Relaxed structures from a DFT study of these cases:
- the reaction In(hfac)2* + F* + Hhfac(g) → In(hfac)3* + HF(g) at a top In atom (originally bonded to 3 O and 3 F) on fluorinated bixbyite In2O3(111), with 3.4 F per nm²
- the reaction In(hfac)3* → In vacancy + In(hfac)3(g) at a top In atom (originally bonded to 3 O and 3 F) on fluorinated bixbyite In2O3(111), with 3.4 F per nm²
- the reaction In* + 3 F* → In vacancy + InF3(g) at a top In atom (originally bonded to 3 O and 3 F) on fluorinated bixbyite In2O3(111), with 3.4 F per nm²
- the reaction In* + 3 F* + 3 Hhfac(g) → In vacancy + In(hfac)3(g) + 3 HF(g) at a top In atom (originally bonded to 3 O and 3 F) on fluorinated bixbyite In2O3(111), with 3.4 F per nm²
- a top In atom (originally bonded to 3 O and 3 F) carrying 2 hfac (the surface has 2 F fewer) on fluorinated bixbyite In2O3(111), with 3.4 F per nm²
- a top In atom (originally bonded to 3 O and 3 F) carrying 3 hfac (the surface has 3 F fewer) on fluorinated bixbyite In2O3(111), with 3.4 F per nm²

They can include metastable forms and reference structures, such as a clean host or a free molecule. Learned potentials proposed many of the starting structures, and made any amorphous part.

A slab (C15F27H3In48O72), relaxed in r2SCAN+rVV10 with the first 43 atoms held:
165
Lattice="14.3236 0 0 -7.1618 12.4046 0 0 0 27.5" pbc="T T F"
F 4.151 0.143 6.001
F 12.12 3.526 6
F 5.206 8.733 6
F -0.077 6.39 6.285
F 1.662 9.144 6.285
F -1.592 9.274 6.285
O 3.451 6.006 6.653
O -3.689 6.41 6.653
O 0.23 12.391 6.653
O 8.844 3.03 6.839
O 5.36 3.228 6.839
O 7.274 6.145 6.839
O 10.521 0.148 6.889
O 2.026 3.216 6.889
O 8.93 9.039 6.889
In -1.907 5.341 7.19
In 3.485 8.084 7.189
In -1.586 11.382 7.19
In 3.672 1.929 7.34
In 7.034 1.99 7.258
In 10.812 2.217 7.339
In 9.079 5.097 7.258
In 5.366 5.315 7.258
In 6.993 8.256 7.339
In -0.003 8.269 7.433
In 1.715 5.209 7.535
In -3.512 8.311 7.535
In 1.789 11.287 7.535
In 0.351 2.24 7.654
In -5.401 10.977 7.653
In 5.042 11.591 7.654
O 1.878 0.639 7.798
O 12.827 1.309 7.797
O 6.772 10.455 7.797
O -0.246 4.362 8.107
O 3.502 10.012 8.106
O -3.265 10.432 8.107
O 5.278 0.785 8.201
O 11.001 4.179 8.202
O 5.2 7.438 8.201
O -1.668 7.31 8.318
O 1.661 7.307 8.317
O -0.001 10.191 8.318
O 7.31 2.24 9.358
O 5.447 4.958 9.361
O 8.729 5.213 9.355
O 10.511 1.843 9.538
O 7.471 8.192 9.544
O 3.481 2.36 9.571
O 1.95 4.89 9.727
O -3.898 8.272 9.736
O 1.943 11.652 9.726
O 0.294 2.028 9.814
O -5.539 11.121 9.806
O 5.227 11.643 9.79
In 12.536 1.343 10.148
In 6.856 10.199 10.099
In 2.035 0.853 10.192
In 5.39 1.329 10.196
In 10.474 4 10.188
In 5.611 7.068 10.196
In 0.019 4.132 10.31
In -3.577 10.327 10.296
In 3.558 10.349 10.305
In 7.166 4.14 10.375
In 1.792 6.934 10.467
In 8.917 6.996 10.546
In -2.043 7.38 10.463
In 0.263 10.492 10.467
In 8.764 1.189 10.557
In 3.804 4.22 10.56
O -0.273 6.276 10.827
O 1.852 9.022 10.811
O -1.588 9.499 10.81
O -1.915 3.461 10.862
O 5.113 9.016 10.856
O -3.219 12.33 10.883
O 6.849 0.067 11.11
O 10.835 5.907 11.092
O 3.788 6.427 11.105
O 5.568 3.096 11.411
O 8.876 3.278 11.426
O 7.078 6.072 11.426
O 7.124 10.382 12.13
O 12.417 1.036 12.183
O 1.773 0.997 12.273
O 0.299 3.908 12.49
O -3.899 10.18 12.524
O 3.585 10.691 12.488
O 9.043 0.738 12.653
O 3.271 4.208 12.665
O 9.214 7.495 12.679
O 1.542 6.97 12.915
O -1.89 7.582 12.929
O 0.366 10.255 12.89
In -1.69 2.974 13.012
In -0.285 5.984 12.996
In 2.116 9.131 12.984
In 5.398 9.492 13.011
In -1.763 9.657 12.967
In -3.715 12.356 13.036
In 10.722 6.096 13.215
In 3.661 6.209 13.245
In 8.571 9.448 13.21
In 7.12 0.074 13.25
In 10.972 0.215 13.413
In 1.878 2.744 13.402
In 8.945 2.916 13.517
In 5.25 3.236 13.497
In 7.349 6.321 13.521
O -1.944 4.967 13.749
O 3.846 8.228 13.727
O -1.872 11.586 13.736
O 3.814 1.835 13.94
O 7.027 2.14 13.934
O 8.983 5.023 13.913
O 5.525 5.296 13.908
O 10.861 2.338 14.045
O 6.929 8.315 13.973
F -0.229 1.818 14.235
F 5.635 11.401 14.192
F -5.598 11.34 14.395
O 1.645 4.172 15.093
O 2.642 11.798 15.15
In 14.288 0.044 15.349
O 1.78 1.385 15.581
F 0.002 11.875 15.778
O 12.196 0.7 15.9
F 3.182 6.306 15.88
C 9.438 0.059 16.167
C 2.251 4.157 16.2
O 6.991 10.49 16.25
F -1.259 3.165 16.449
C 11.4 1.464 16.48
C 2.474 1.751 16.557
F 5.244 8.388 16.737
C 10.066 1.13 16.777
C 2.457 5.569 16.768
C 0.946 11.982 16.756
C 2.743 3.073 16.919
F 11.031 3.787 16.876
F 1.282 6.189 16.917
C 11.923 2.803 17.034
F 7.324 7.914 17.136
F -4.461 11.841 17.067
F 4.46 0.687 17.254
F 1.092 10.758 17.276
C 3.129 0.653 17.42
C 6.642 10.162 17.413
O 0.109 0.594 17.5
H 9.523 1.725 17.497
C 6.286 8.669 17.526
F 7.608 0.376 17.695
H 3.314 3.258 17.817
F 3.105 5.602 17.928
F 12.155 2.675 18.357
C 6.57 10.97 18.542
C 6.94 12.315 18.5
F 2.876 0.823 18.726
F 5.967 8.309 18.778
H 6.284 10.536 19.487
F 0.252 1.894 19.731
C -0.196 0.651 19.853
F 12.892 0.692 20.383
F 0.594 0.002 20.726

A slab (C15F27H3In48O72), relaxed in r2SCAN+rVV10 with the first 43 atoms held:
165
Lattice="14.3236 0 0 -7.1618 12.4046 0 0 0 27.5" pbc="T T F"
F 4.151 0.143 6.001
F 12.12 3.526 6
F 5.206 8.733 6
F -0.077 6.39 6.285
F 1.662 9.144 6.285
F -1.592 9.274 6.285
O 3.451 6.006 6.653
O -3.689 6.41 6.653
O 0.23 12.391 6.653
O 8.844 3.03 6.839
O 5.36 3.228 6.839
O 7.274 6.145 6.839
O 10.521 0.148 6.889
O 2.026 3.216 6.889
O 8.93 9.039 6.889
In -1.907 5.341 7.19
In 3.485 8.084 7.189
In -1.586 11.382 7.19
In 3.672 1.929 7.34
In 7.034 1.99 7.258
In 10.812 2.217 7.339
In 9.079 5.097 7.258
In 5.366 5.315 7.258
In 6.993 8.256 7.339
In -0.003 8.269 7.433
In 1.715 5.209 7.535
In -3.512 8.311 7.535
In 1.789 11.287 7.535
In 0.351 2.24 7.654
In -5.401 10.977 7.653
In 5.042 11.591 7.654
O 1.878 0.639 7.798
O 12.827 1.309 7.797
O 6.772 10.455 7.797
O -0.246 4.362 8.107
O 3.502 10.012 8.106
O -3.265 10.432 8.107
O 5.278 0.785 8.201
O 11.001 4.179 8.202
O 5.2 7.438 8.201
O -1.668 7.31 8.318
O 1.661 7.307 8.317
O -0.001 10.191 8.318
O 7.31 2.24 9.359
O 5.447 4.958 9.361
O 8.729 5.213 9.356
O 10.511 1.843 9.538
O 7.472 8.191 9.543
O 3.48 2.36 9.571
O 1.95 4.89 9.727
O -3.897 8.272 9.737
O 1.943 11.652 9.726
O 0.294 2.028 9.814
O -5.539 11.121 9.806
O 5.227 11.643 9.791
In 12.536 1.343 10.147
In 6.856 10.199 10.098
In 2.035 0.852 10.192
In 5.39 1.33 10.196
In 10.474 4 10.188
In 5.611 7.068 10.195
In 0.019 4.132 10.31
In -3.576 10.327 10.296
In 3.558 10.348 10.304
In 7.166 4.14 10.374
In 1.792 6.935 10.467
In 8.918 6.996 10.546
In -2.042 7.38 10.464
In 0.263 10.492 10.467
In 8.763 1.189 10.558
In 3.804 4.22 10.559
O -0.272 6.276 10.828
O 1.852 9.023 10.813
O -1.587 9.498 10.811
O -1.916 3.461 10.862
O 5.113 9.015 10.855
O -3.219 12.33 10.884
O 6.849 0.067 11.111
O 10.835 5.907 11.092
O 3.788 6.427 11.105
O 5.567 3.097 11.409
O 8.876 3.277 11.426
O 7.078 6.071 11.427
O 7.126 10.379 12.128
O 12.418 1.037 12.183
O 1.771 0.994 12.274
O 0.298 3.907 12.488
O -3.897 10.179 12.524
O 3.587 10.69 12.485
O 9.042 0.737 12.656
O 3.271 4.208 12.666
O 9.214 7.495 12.679
O 1.543 6.971 12.919
O -1.889 7.582 12.931
O 0.366 10.256 12.893
In -1.691 2.974 13.013
In -0.283 5.982 12.998
In 2.116 9.133 12.986
In 5.399 9.491 13.01
In -1.761 9.656 12.969
In -3.715 12.354 13.037
In 10.723 6.097 13.214
In 3.66 6.211 13.245
In 8.573 9.447 13.21
In 7.118 0.076 13.251
In 10.973 0.213 13.409
In 1.877 2.743 13.399
In 8.945 2.916 13.517
In 5.249 3.238 13.495
In 7.35 6.321 13.521
O -1.944 4.966 13.749
O 3.847 8.229 13.728
O -1.872 11.585 13.74
O 3.814 1.835 13.937
O 7.025 2.142 13.931
O 8.984 5.023 13.913
O 5.524 5.298 13.908
O 10.86 2.334 14.048
O 6.931 8.315 13.976
F -0.229 1.821 14.236
F 5.641 11.4 14.185
F -5.595 11.337 14.395
O 1.63 4.17 15.087
O 2.663 11.763 15.14
In 14.292 0.044 15.343
O 1.784 1.383 15.575
F -0.002 11.907 15.792
O 12.198 0.694 15.896
F 3.178 6.301 15.89
C 9.455 0.003 16.168
C 2.227 4.159 16.198
O 6.987 10.496 16.253
F -1.301 3.175 16.435
C 11.391 1.443 16.479
C 2.467 1.755 16.557
F 5.215 8.415 16.719
C 0.971 11.897 16.748
C 10.066 1.082 16.784
C 2.425 5.573 16.763
C 2.722 3.079 16.921
F 10.981 3.76 16.876
F 1.249 6.2 16.876
C 11.892 2.793 17.027
F 1.103 10.624 17.141
F -4.454 11.848 17.069
F 7.28 7.919 17.164
F 4.459 0.704 17.257
C 3.128 0.662 17.421
C 6.618 10.177 17.412
O 0.112 0.601 17.492
H 9.516 1.659 17.513
C 6.243 8.689 17.527
F 7.677 0.205 17.775
H 3.282 3.27 17.824
F 3.041 5.611 17.94
F 12.136 2.671 18.349
C 6.542 10.99 18.537
C 6.929 12.33 18.493
F 2.873 0.832 18.727
F 5.893 8.341 18.774
H 6.242 10.563 19.481
F 0.245 1.914 19.715
C -0.199 0.67 19.844
F 12.893 0.709 20.384
F 0.599 0.025 20.712

A molecule (C15F18H3InO6), relaxed in r2SCAN+rVV10:
43
C15F18H3InO6
In -0.16 -0.098 0.209
O -0.401 1.562 -1.13
C -0.719 1.465 -2.347
C -0.439 2.756 -3.135
F 0.876 3.016 -3.102
F -1.082 3.785 -2.577
F -0.813 2.674 -4.417
C -1.265 0.373 -3.019
C -1.558 -0.838 -2.396
C -2.228 -1.951 -3.221
F -2.449 -1.591 -4.491
F -3.404 -2.275 -2.67
F -1.454 -3.041 -3.227
O -1.357 -1.177 -1.197
H -1.49 0.478 -4.068
O -0.002 -1.806 1.476
C -0.718 -2.062 2.482
C -0.301 -3.367 3.184
F -0.409 -4.393 2.334
F 0.974 -3.28 3.578
F -1.051 -3.636 4.259
C -1.788 -1.335 2.999
C -2.245 -0.144 2.44
C -3.449 0.563 3.09
F -3.102 1.799 3.463
F -3.908 -0.084 4.167
F -4.447 0.656 2.204
O -1.809 0.475 1.431
H -2.288 -1.715 3.874
O 1.18 1.085 1.385
C 2.343 1.436 1.041
C 2.949 2.482 1.993
F 4.184 2.854 1.634
F 3.011 1.982 3.233
F 2.178 3.574 2.02
C 3.102 0.995 -0.04
C 2.672 0.008 -0.924
C 3.598 -0.405 -2.082
F 3.848 -1.715 -2.026
F 4.767 0.245 -2.069
F 2.991 -0.143 -3.248
O 1.585 -0.632 -0.923
H 4.079 1.425 -0.189
